Relaxed crystal structures

TlAgS2 (I-42d), relaxed in r2SCAN:
{"group": "I-42d", "cell": {"a": 5.931, "c": 11.704}, "sites": [["Tl", "4a", 0, 0, 0], ["Ag", "4b", 0, 0, 0.5], ["S", "8d", 0.2535, 0.25, 0.125]]}
